Relaxed structures: Cu9Al4 with Ga on 7 of 16 Al sites

The cell and atoms relaxed within their starting symmetry. The learned potential PET-MAD chose the sites of any additives.

The crystal (Al9Cu36Ga7), relaxed in r2SCAN:
{"group": "R3m", "cell": {"a": 12.236, "c": 14.909}, "sites": [["Al", "9b", 0.1039, 0.5519, 0.3594], ["Al", "18c", 0.0131, 0.3719, 0.179], ["Cu", "3a", 0, 0, 0.1734], ["Cu", "3a", 0, 0, 0.3891], ["Cu", "3a", 0, 0, 0.6729], ["Cu", "9b", 0.0691, 0.1382, 0.5332], ["Cu", "9b", 0.0942, 0.5471, 0.0494], ["Cu", "9b", 0.0977, 0.5488, 0.5473], ["Cu", "9b", 0.1006, 0.5503, 0.8687], ["Cu", "9b", 0.1893, 0.0946, 0.7784], ["Cu", "9b", 0.2142, 0.4284, 0.7853], ["Cu", "9b", 0.2157, 0.4313, 0.2846], ["Cu", "9b", 0.2176, 0.4351, 0.1085], ["Cu", "9b", 0.2212, 0.4424, 0.6108], ["Cu", "18c", 0.0071, 0.3601, 0.6776], ["Ga", "3a", 0, 0, 0.8765], ["Ga", "9b", 0.0823, 0.1645, 0.0427], ["Ga", "9b", 0.1884, 0.0942, 0.2813]]}
